Relaxed surfaces of NiMoP (P-62m)

Miller indices refer to the conventional cell with roughly a = 5.8 Å, c = 3.7 Å. A slab's termination, or an adsorbate's site, needn't be the most stable one. Unless it was free, the lattice is the bulk crystal's, which may come from another functional.

A (11-21) slab (15 Mo, 15 Ni and 15 P atoms), relaxed in r2SCAN with the first 15 atoms held:
45
Lattice="6.9058 0 0 -0.4234 6.8928 0 0 0 24.8972" pbc="T T F"
Mo 4.041 1.256 10.532
Mo 1.006 4.111 10.532
P 6.482 1.997 10.729
P 1.596 6.593 10.729
Ni 3.427 3.644 11.879
P 5.049 5.369 11.875
Mo 1.598 1.699 12.269
Ni 5.87 0.74 12.447
Ni 0.378 5.904 12.447
Mo 6.061 3.404 12.825
Mo 3.026 6.258 12.825
P 4.039 1.847 13.022
P 1.596 4.145 13.022
P 0.586 0.624 14.168
Ni 5.446 5.791 14.172
P 1.028 1.093 7.385
Ni 5.975 6.353 7.45
Ni 3.225 1.666 7.873
Ni 1.465 3.321 7.873
Mo 4.017 4.272 7.857
P 6.525 4.408 8.205
P 4 6.783 8.205
Mo 5.849 1.971 8.346
Mo 1.608 5.958 8.346
Ni 1.396 1.484 9.631
P 3.019 3.211 9.606
Mo 6.043 6.425 9.998
Ni 5.302 3.802 10.158
Ni 3.47 5.525 10.158
Mo 3.603 3.831 14.547
Ni 2.818 1.166 14.736
Ni 0.991 2.884 14.736
Mo 5.489 1.504 15.14
Mo 1.165 5.571 15.14
P 5.998 3.945 15.279
P 3.57 6.229 15.279
Ni 0.986 1.048 16.6
P 2.599 2.763 16.557
Mo 5.605 5.96 16.784
Ni 4.766 3.309 17.02
Ni 3.01 4.959 17.02
Mo 3.782 0.699 17.188
Mo 0.466 3.817 17.188
P 5.985 1.581 17.677
P 1.211 6.071 17.677

A (21-31) slab (21 Mo, 21 Ni and 21 P atoms), relaxed in r2SCAN with the first 22 atoms held:
63
Lattice="6.9058 0 0 1.5962 9.3266 0 0 0 26.1612" pbc="T T F"
P 4.039 3.481 10.964
Ni 0.802 0.591 11.104
Ni 5.446 7.587 11.109
Mo 3.449 1.027 11.383
Mo 3.618 5.798 11.965
Mo 8.08 7.587 12.085
P 3.616 8.354 12.093
P 0.586 2.577 12.376
Ni 0.984 4.912 12.373
P 6.059 6.127 12.658
Ni 5.87 0.906 12.803
Ni 2.821 3.236 12.798
Mo 5.469 3.672 13.077
Mo 5.637 8.443 13.66
Mo 1.598 0.906 13.779
P 4.039 1.672 13.788
P 2.606 5.222 14.07
Ni 3.003 7.557 14.068
P 8.079 8.772 14.353
Ni 0.984 3.551 14.498
Ni 4.841 5.882 14.493
Mo 7.489 6.318 14.772
P 3.023 3.992 7.401
Ni 3.289 6.227 7.445
P 1.552 7.541 7.604
Ni 1.5 2.409 7.821
Ni 5.19 4.61 7.845
Mo 0.969 5.062 8.206
P 6.427 2.951 8.475
Mo 6.546 0.409 8.65
Mo 4.031 2.268 8.809
P 5.112 6.642 8.761
Ni 5.485 8.921 8.987
P 2.085 0.78 9.115
Ni 7.241 7.282 9.45
Ni 3.398 4.936 9.508
Mo 3.033 7.718 9.64
Mo 1.564 3.139 10.286
Mo 6.029 4.962 10.36
P 1.588 5.74 10.436
Ni 5.914 2.301 10.658
P 7.056 9.273 10.66
Mo 6.059 1.775 15.351
Mo 3.627 3.573 15.488
P 6.033 4.29 15.5
Ni 3.468 0.877 15.741
P 4.654 7.867 15.785
P 1.567 2.029 16.018
Ni 2.947 6.144 16.215
Ni 6.901 8.498 16.206
Mo 2.636 8.945 16.457
Mo 1.11 4.289 17.004
Mo 5.599 6.164 17.119
P 7.927 6.733 17.272
P 5.07 1.197 17.543
Ni 5.421 3.508 17.484
Ni 0.32 1.825 17.876
Mo 2.939 2.37 17.911
Ni 5.074 8.844 17.928
P 3.584 4.732 17.985
Mo 3.21 7.214 18.496
Mo 8.009 8.669 18.607
P 1.675 0.385 18.93

A (20-21) slab (30 Mo, 30 Ni and 30 P atoms), relaxed in r2SCAN:
90
Lattice="5.8089 0 0 0 18.0108 0 0 0 25.0113" pbc="T T F"
Ni 1.371 18.002 7.55
P 2.892 4.032 7.905
P 5.783 13.03 7.901
Mo 1.079 15.254 8.199
P 0.023 1.572 8.275
Ni 5.047 3.787 8.34
Mo 4.068 6.21 8.265
Ni 2.121 12.818 8.348
Ni 5.068 17.328 8.342
Ni 2.185 8.387 8.369
P 2.836 10.578 8.386
Mo 3.429 1.522 8.55
P 0.005 8.05 8.483
P 2.963 16.979 8.474
Mo 0.47 10.502 8.557
Mo 1.317 5.83 8.732
Mo 4.205 14.792 8.736
Ni 1.427 3.104 9.326
Ni 4.31 12.089 9.306
Mo 1.189 0.392 10.099
P 2.917 7.221 10.077
Mo 4.122 9.377 10.065
P 0.01 16.219 10.094
P 0.026 4.652 10.344
Mo 3.422 4.642 10.366
Ni 5.154 6.925 10.439
Mo 0.487 13.64 10.381
P 2.903 13.64 10.358
Ni 2.233 15.925 10.4
Ni 5.112 2.388 10.463
Ni 2.175 11.371 10.458
Mo 4.07 17.932 10.747
P 2.893 2.199 10.776
Mo 1.178 8.917 10.784
P 5.777 11.203 10.782
Ni 1.509 6.201 11.447
Ni 4.391 15.211 11.436
Mo 1.199 3.495 12.133
Mo 4.091 12.5 12.132
P 0.011 1.223 12.173
P 2.908 10.223 12.176
Ni 2.189 1.009 12.514
Ni 5.094 5.474 12.497
P 0.01 7.741 12.52
Mo 3.427 7.744 12.505
Ni 5.078 10.005 12.515
Ni 2.173 14.488 12.496
Mo 0.523 16.749 12.506
P 2.914 16.752 12.491
P 2.916 5.259 12.838
P 0.004 14.271 12.835
Mo 4.103 2.987 12.879
Mo 1.187 11.994 12.879
Ni 4.414 0.281 13.564
Ni 1.487 9.283 13.575
P 5.798 4.284 14.236
P 2.873 13.29 14.229
Mo 4.083 15.576 14.227
Mo 1.166 6.561 14.264
Ni 2.208 4.095 14.549
Mo 0.517 1.84 14.645
Ni 5.138 8.568 14.611
Mo 3.391 10.853 14.631
Ni 5.08 13.122 14.553
Ni 2.249 17.568 14.572
P 2.931 1.83 14.667
P 5.808 10.853 14.653
Mo 4.094 6.091 14.912
P 2.915 8.274 14.918
Mo 1.218 15.116 14.946
P 0.013 17.272 14.934
Ni 4.331 3.379 15.686
Ni 1.406 12.405 15.705
Mo 4.222 0.652 16.28
Mo 1.3 9.701 16.276
Mo 0.524 4.961 16.462
P 0.059 7.514 16.538
Mo 3.374 13.991 16.454
P 2.909 16.443 16.528
P 5.74 13.915 16.625
Ni 5.09 16.107 16.642
Mo 1.163 0.272 16.746
Ni 2.142 2.695 16.671
P 2.927 4.911 16.736
Ni 2.163 7.166 16.669
Ni 5.026 11.675 16.663
Mo 3.983 9.24 16.813
P 5.796 2.45 17.106
P 2.878 11.463 17.11
Ni 4.276 6.491 17.462

A (10-10) slab (9 Mo, 9 Ni and 9 P atoms), relaxed in r2SCAN:
27
Lattice="3.7346 0 0 0 5.8089 0 0 0 28.8073" pbc="T T F"
Mo 1.867 1.463 7.487
P 0 5.698 7.582
Ni 0 3.589 8.169
P 1.867 2.904 9.308
Mo 1.867 5.326 9.325
Ni 0 1.426 9.386
Ni 0 3.683 10.66
P 0 0.032 11.05
Mo 1.867 1.756 11.446
Mo 1.867 4.681 12.321
P 0 2.952 12.727
Ni 0 0.784 13.139
P 1.867 0.06 14.404
Mo 1.867 2.464 14.404
Ni 0 4.404 14.404
Ni 0 0.784 15.669
P 0 2.952 16.08
Mo 1.867 4.681 16.487
Mo 1.867 1.756 17.362
P 0 0.032 17.757
Ni 0 3.683 18.147
Ni 0 1.426 19.421
P 1.867 2.904 19.499
Mo 1.867 5.326 19.483
Ni 0 3.589 20.638
P 0 5.698 21.225
Mo 1.867 1.463 21.32
